Relaxed structures from a DFT study of interstitial H in amorphous In-Ga-Zn oxide (In:Ga:Zn = 4:2:3)

They can include metastable forms and reference structures, such as a clean host or a free molecule. Learned potentials proposed many of the starting structures, and made any amorphous part.

A periodic cell (Ga16HIn32O96Zn24, charge -1), relaxed in r2SCAN:
169
Lattice="13.0345 0 0 0 13.0345 0 0 0 13.0345" pbc="T T T"
Zn 8.926 0.119 0.043
In 12.484 6.281 0.078
O 12.682 4.242 0.206
O 10.764 7.572 0.293
In 8.19 4.103 0.417
O 0.212 1.207 0.576
O 5.761 0.288 0.81
O 8.092 11.537 0.81
In 3.175 5.49 0.904
O 7.661 8.449 0.876
O 6.259 3.388 1.016
Zn 9.065 6.995 0.955
In 12.109 12.412 1.088
Zn 1.685 8.434 1.233
O 4.772 9.978 1.449
O 8.409 1.518 1.471
Zn 11.44 8.95 1.519
Ga 6.608 1.655 1.641
O 12.527 10.462 1.576
O 3.078 0.843 1.661
In 6.169 11.453 1.691
O 12.986 7.522 1.786
Ga 1.333 1.107 2.026
H 10.479 3.665 2.021
O 11.05 2.887 2.144
O 8.83 5.331 2.092
O 2.953 7.176 2.155
O 2.114 9.975 2.273
O 10.42 12.597 2.33
O 3.516 4.198 2.482
Zn 9.205 11.179 2.505
Zn 5.356 3.959 2.695
O 9.885 9.288 2.7
Zn 7.852 8.831 2.824
O 0.47 12.684 2.813
In 9.728 1.377 3.132
Ga 0.735 10.846 3.067
Zn 3.73 10.365 3.219
Zn 4.175 0.701 3.306
O 5.739 1.925 3.258
O 1.081 2.409 3.278
Zn 12.514 3.49 3.347
O 7.43 10.679 3.291
O 4.969 11.947 3.451
Ga 8.046 5.622 3.743
In 0.153 6.961 3.76
Ga 3.382 7.549 3.889
O 6.441 4.757 4.105
O 0.551 4.975 4.117
O 7.706 7.41 4.079
O 8.525 2.727 4.309
In 2.539 4.013 4.27
O 12.813 9.837 4.343
O 4.459 8.922 4.45
In 10.824 9.346 4.589
O 2.21 11.06 4.668
Zn 6.21 11.089 4.745
O 1.704 7.791 4.814
O 3.08 0.925 4.885
Zn 1.104 1.224 4.877
O 3.507 5.976 4.891
O 11.504 7.283 4.852
O 11.522 3.339 5.041
In 6.471 2.604 5.123
In 11.073 0.068 5.248
O 9.248 5.388 5.175
O 10.035 11.211 5.206
Ga 9.764 3.604 5.333
O 4.336 3.362 5.427
Zn 3.355 12.187 5.661
In 1.341 9.6 5.804
O 1.537 3.042 5.897
In 5.203 5.337 5.947
Ga 7.723 7.927 5.91
O 13.032 0.146 5.955
O 9.558 8.513 6.029
O 7.11 9.732 6.064
O 6.895 0.897 6.248
Ga 10.357 6.667 6.194
In 12.912 4.299 6.336
O 5.021 11.384 6.329
O 6.075 7.219 6.497
Zn 2.509 6.766 6.552
In 5.037 9.145 6.592
In 3.217 2.084 6.805
O 6.553 3.899 6.843
In 8.783 10.887 6.806
O 2.964 8.693 7.021
O 9.278 3.291 7.107
O 10.221 0.081 7.218
O 11.24 5.43 7.325
O 1.035 5.765 7.334
O 8.739 6.797 7.441
O 0.379 10.438 7.432
Zn 8.094 4.977 7.474
O 2.893 13.021 7.469
In 8.486 1.27 7.612
O 3.891 5.653 7.67
In 0.958 12.388 7.651
In 5.625 12.876 7.703
O 12.316 3.22 8.075
O 4.85 1.866 8.16
O 7.717 12.265 8.157
O 11.444 8.01 8.311
Ga 10.609 3.704 8.431
Ga 9.598 8.128 8.517
Zn 2.382 4.723 8.561
O 9.068 9.875 8.559
O 2.291 2.767 8.697
Ga 6.028 3.338 8.661
Ga 11.137 0.372 8.82
O 5.09 9.341 8.788
Zn 12.719 9.413 8.869
O 6.884 5.087 9.015
In 12.736 6.411 8.963
O 12.947 0.383 9.115
In 2.981 8.934 9.119
O 10.155 1.87 9.224
O 7.276 2.045 9.21
Zn 0.484 2.325 9.209
In 5.058 6.14 9.382
O 1.071 8.071 9.414
O 5.159 12.452 9.705
O 9.593 4.395 9.777
Zn 3.693 2.092 9.904
O 4.689 4.024 9.917
O 2.305 10.8 9.856
O 10.556 12.03 9.87
O 1.204 5.176 10.047
In 8.547 11.489 9.967
O 3.563 7.247 10.205
O 9.343 7.556 10.249
Ga 6.045 9.122 10.33
Ga 3.506 12.056 10.402
In 8.212 5.799 10.519
O 6.517 7.285 10.516
Zn 6.364 0.664 10.666
In 8.793 2.499 10.711
O 12.305 9.894 10.698
O 2.64 0.635 10.951
Zn 1.819 7.002 10.984
O 7.347 10.217 11.004
O 12.205 6.772 11.077
O 8.166 0.335 11.213
O 0.086 2.393 11.153
In 10.901 8.398 11.316
Ga 11.376 11.503 11.432
Zn 0.763 0.589 11.51
O 5.009 1.771 11.481
O 7.301 3.797 11.523
Zn 1.071 10.307 11.47
In 1.249 4.064 11.816
O 5.119 8.974 11.946
In 5.215 3.827 12.032
O 10.101 10.245 12.076
O 0.093 11.921 12.065
O 3.854 11.65 12.205
O 9.768 3.064 12.502
O 2.212 9.141 12.497
O 10.834 0.149 12.554
O 3.115 3.698 12.619
O 8.055 6.083 12.602
O 1.576 6.179 12.73
In 6.243 7.359 12.705
Zn 8.269 9.967 12.727
In 3.907 0.638 12.849
In 11.669 2.413 12.861
Ga 3.864 9.928 12.901
O 5.035 5.747 13.014

A periodic cell (Ga16HIn32O96Zn24, charge -1), relaxed in HSE06:
169
Lattice="13.0345 0 0 0 13.0345 0 0 0 13.0345" pbc="T T T"
Zn 8.927 0.107 0.047
In 12.503 6.299 0.066
O 12.678 4.266 0.172
O 10.778 7.562 0.279
In 8.191 4.084 0.404
O 0.174 1.212 0.584
O 8.063 11.518 0.792
O 5.752 0.292 0.856
In 3.19 5.495 0.906
Zn 9.076 6.966 0.924
O 7.671 8.418 0.856
O 6.269 3.386 1.027
In 12.092 12.407 1.083
Zn 1.705 8.422 1.246
O 8.403 1.504 1.49
Zn 11.436 8.935 1.525
O 4.752 10.008 1.452
O 3.06 0.851 1.64
O 12.506 10.463 1.58
Ga 6.611 1.661 1.664
In 6.161 11.453 1.702
O 12.987 7.505 1.794
Ga 1.318 1.106 2.017
H 10.462 3.687 2.055
O 8.815 5.314 2.074
O 11.037 2.914 2.16
O 2.978 7.168 2.163
O 2.082 9.929 2.345
O 10.391 12.606 2.289
O 3.507 4.219 2.496
Zn 9.194 11.173 2.474
Zn 5.347 3.952 2.703
O 9.889 9.296 2.711
Zn 7.856 8.826 2.805
O 0.471 12.671 2.779
In 9.733 1.378 3.134
Ga 0.701 10.839 3.064
Zn 3.71 10.38 3.232
Zn 4.168 0.705 3.294
O 5.738 1.935 3.275
O 1.073 2.404 3.269
O 7.421 10.673 3.279
Zn 12.509 3.483 3.376
O 4.964 11.951 3.457
Ga 8.039 5.615 3.727
In 0.15 6.951 3.764
Ga 3.37 7.558 3.899
O 6.438 4.759 4.109
O 0.553 4.979 4.125
O 7.708 7.402 4.062
O 8.524 2.723 4.328
In 2.534 4.029 4.279
O 12.794 9.878 4.377
O 4.445 8.929 4.464
In 10.82 9.358 4.595
O 2.212 11.082 4.698
Zn 6.194 11.073 4.738
O 11.498 7.295 4.824
O 1.685 7.799 4.814
O 3.088 0.938 4.886
Zn 1.115 1.233 4.872
O 3.496 5.989 4.907
In 6.473 2.622 5.129
O 11.523 3.35 5.07
O 9.253 5.384 5.146
In 11.032 0.079 5.248
Ga 9.763 3.605 5.34
O 10.038 11.206 5.254
O 4.326 3.377 5.434
Zn 3.366 12.204 5.68
In 1.351 9.611 5.795
O 12.995 0.165 5.912
O 1.536 3.055 5.897
Ga 7.72 7.916 5.89
In 5.19 5.341 5.951
O 9.557 8.499 6.009
O 7.104 9.719 6.055
Ga 10.353 6.658 6.158
O 6.9 0.93 6.265
O 5.035 11.396 6.349
In 12.909 4.3 6.358
O 6.071 7.217 6.472
Zn 2.507 6.769 6.564
In 5.039 9.138 6.595
In 3.212 2.089 6.804
O 6.538 3.912 6.846
In 8.76 10.859 6.805
O 2.972 8.692 7.021
O 9.278 3.307 7.116
O 10.222 0.137 7.218
O 11.234 5.446 7.302
O 1.031 5.765 7.346
O 8.736 6.801 7.421
O 0.424 10.446 7.439
O 2.834 0.013 7.453
Zn 8.084 4.986 7.476
In 8.49 1.285 7.608
In 0.908 12.417 7.589
O 3.9 5.653 7.685
In 5.654 12.888 7.697
O 4.846 1.863 8.149
O 12.324 3.284 8.124
O 7.734 12.261 8.14
O 11.458 8.011 8.328
Ga 10.601 3.717 8.44
Ga 9.612 8.118 8.5
O 9.075 9.863 8.545
Zn 2.378 4.719 8.562
O 2.293 2.767 8.698
Ga 6.027 3.332 8.657
Ga 11.118 0.38 8.83
O 5.1 9.322 8.784
Zn 12.74 9.417 8.868
O 6.887 5.082 9.026
In 12.754 6.427 8.97
O 12.928 0.396 9.071
In 2.995 8.927 9.11
O 10.155 1.884 9.236
O 7.279 2.043 9.198
Zn 0.481 2.32 9.217
In 5.06 6.119 9.395
O 1.092 8.068 9.413
O 5.155 12.474 9.682
O 9.59 4.394 9.792
Zn 3.693 2.073 9.9
O 4.707 4.013 9.926
O 2.351 10.762 9.894
In 8.55 11.486 9.948
O 10.551 12.024 9.864
O 1.217 5.185 10.061
O 3.588 7.254 10.202
O 9.357 7.545 10.23
Ga 6.051 9.102 10.327
Ga 3.522 12.05 10.403
In 8.222 5.802 10.506
O 6.519 7.269 10.517
Zn 6.361 0.672 10.662
In 8.788 2.492 10.71
O 12.309 9.888 10.7
O 2.649 0.613 10.969
Zn 1.848 6.987 10.978
O 7.356 10.208 10.966
O 12.211 6.777 11.071
O 8.163 0.328 11.201
O 0.11 2.393 11.171
In 10.906 8.391 11.299
Ga 11.371 11.492 11.431
Zn 0.773 0.587 11.546
O 5.001 1.763 11.5
O 7.296 3.756 11.537
Zn 1.079 10.306 11.472
In 1.256 4.075 11.819
In 5.217 3.813 12.04
O 5.155 8.963 11.961
O 10.103 10.218 12.061
O 0.09 11.916 12.064
O 3.911 11.647 12.194
O 10.831 0.103 12.54
O 9.767 3.03 12.505
O 2.229 9.163 12.527
O 3.117 3.732 12.615
O 8.061 6.052 12.578
O 1.589 6.19 12.74
In 6.257 7.332 12.695
Zn 8.261 9.959 12.702
In 3.926 0.61 12.858
In 11.679 2.443 12.858
Ga 3.889 9.924 12.888
O 5.048 5.736 13.016

A periodic cell (Ga16In32O96Zn24), relaxed in r2SCAN:
168
Lattice="13.0345 0 0 0 13.0345 0 0 0 13.0345" pbc="T T T"
O 5.076 5.78 0.008
In 12.517 6.404 0.016
O 10.764 7.706 0.23
In 8.27 4.148 0.35
O 12.806 4.39 0.258
O 0.263 1.229 0.582
O 5.806 0.258 0.788
In 3.203 5.547 0.914
Zn 9.088 7.055 0.904
O 7.653 8.486 0.881
O 6.316 3.416 0.993
O 8.208 11.55 0.998
Zn 1.697 8.493 1.218
O 8.392 1.498 1.346
In 12.11 12.537 1.265
Zn 11.429 9.035 1.49
O 4.744 10.042 1.459
Ga 6.599 1.674 1.587
O 3.138 0.865 1.653
O 12.956 7.634 1.738
O 12.417 10.595 1.808
In 6.195 11.465 1.755
Ga 1.408 1.192 2.018
O 8.727 5.435 2.006
O 11.243 2.745 2.06
O 2.795 7.165 2.24
O 2.029 9.978 2.376
O 3.579 4.281 2.501
Zn 5.411 3.988 2.665
O 9.869 9.382 2.677
Zn 7.871 8.862 2.825
Zn 9.229 11.323 2.812
In 9.75 1.652 2.875
O 0.528 12.804 2.902
O 10.593 12.793 3.108
O 5.791 1.934 3.236
Zn 3.711 10.391 3.21
Ga 0.752 10.959 3.201
Zn 4.205 0.738 3.318
O 1.189 2.479 3.276
Zn 12.507 3.458 3.283
O 7.396 10.683 3.367
O 4.942 11.965 3.478
In 0.223 6.871 3.624
Ga 8.044 5.665 3.686
Ga 3.293 7.614 3.945
O 6.5 4.725 4.108
O 0.522 4.935 4.139
O 7.77 7.443 4.111
In 2.554 4.027 4.257
O 8.645 2.523 4.376
O 4.418 8.958 4.46
In 10.801 9.267 4.537
O 12.569 10.428 4.635
O 11.539 7.292 4.664
O 2.167 11.082 4.728
O 1.565 7.916 4.785
Zn 6.194 11.105 4.787
O 3.115 0.94 4.9
Zn 1.136 1.278 4.868
O 3.425 6.035 4.939
O 11.572 3.13 5.02
O 9.338 5.325 4.992
In 6.499 2.588 5.117
O 9.8 11.105 5.08
In 11.442 12.386 5.19
Ga 9.847 3.571 5.307
O 4.348 3.379 5.395
Zn 3.392 12.201 5.649
O 1.567 3.058 5.912
In 5.179 5.331 5.931
In 1.273 9.648 5.886
O 0.082 0.181 5.988
Ga 10.377 6.605 6.002
Ga 7.726 7.879 5.959
O 9.667 8.441 6.072
O 7.133 9.675 6.131
O 6.912 0.868 6.242
In 12.919 4.278 6.309
O 5.045 11.381 6.343
O 6.024 7.208 6.475
Zn 2.497 6.785 6.612
In 5.033 9.139 6.594
In 3.242 2.108 6.813
O 6.554 3.885 6.815
In 8.726 10.928 6.83
O 2.931 8.715 7.02
O 10.313 12.999 7.042
O 9.282 3.282 7.05
O 11.205 5.386 7.115
O 1.025 5.77 7.348
O 8.695 6.747 7.329
Zn 8.104 4.931 7.45
O 0.331 10.508 7.503
O 2.976 13.03 7.476
In 8.547 1.232 7.563
O 3.888 5.637 7.67
In 1.063 12.41 7.739
In 5.643 12.894 7.715
O 4.867 1.892 8.159
O 12.376 3.379 8.169
O 7.768 12.276 8.203
O 11.543 7.99 8.298
Ga 9.684 8.108 8.331
Ga 10.616 3.7 8.365
O 9.207 9.882 8.515
Zn 2.385 4.703 8.551
Ga 11.169 0.319 8.692
O 2.293 2.761 8.713
Ga 6.054 3.337 8.657
O 5.089 9.416 8.778
Zn 12.725 9.438 8.946
O 6.886 5.089 8.98
In 12.818 6.432 9.001
O 12.958 0.444 9.065
O 10.154 1.82 9.072
In 2.994 9.01 9.116
O 7.309 2.038 9.175
Zn 0.476 2.352 9.269
In 5.074 6.147 9.354
O 1.111 8.127 9.476
O 9.585 4.373 9.697
O 5.164 12.492 9.701
O 2.276 10.892 9.809
Zn 3.716 2.135 9.923
O 4.715 4.038 9.927
O 10.627 12.108 9.907
In 8.662 11.402 10.008
O 1.298 5.245 10.074
O 9.352 7.542 10.065
O 3.635 7.326 10.169
Ga 6.038 9.148 10.324
In 8.236 5.817 10.442
Ga 3.504 12.12 10.38
O 6.53 7.312 10.476
Zn 6.402 0.681 10.63
In 8.842 2.493 10.652
O 12.302 9.901 10.785
O 2.645 0.686 10.976
O 12.124 6.758 11.031
Zn 1.942 7.059 10.997
O 7.3 10.274 11.029
O 8.204 0.338 11.177
O 0.102 2.457 11.219
In 10.823 8.412 11.213
O 5.055 1.793 11.487
O 7.347 3.812 11.491
Zn 1.082 10.381 11.482
Ga 11.379 11.534 11.507
Zn 0.78 0.652 11.626
In 1.304 4.124 11.822
O 9.947 10.29 11.853
In 5.259 3.857 12.035
O 5.134 8.973 11.955
O 0.096 11.962 12.117
O 3.872 11.674 12.165
O 9.828 3.062 12.434
O 8.129 6.139 12.512
O 2.232 9.224 12.512
O 3.156 3.76 12.641
O 1.631 6.301 12.733
In 6.295 7.365 12.665
In 3.952 0.643 12.834
Zn 8.245 10.032 12.782
O 10.762 12.97 12.794
Ga 3.906 9.969 12.876
Zn 8.825 0.074 13.005
In 11.74 2.618 13.021
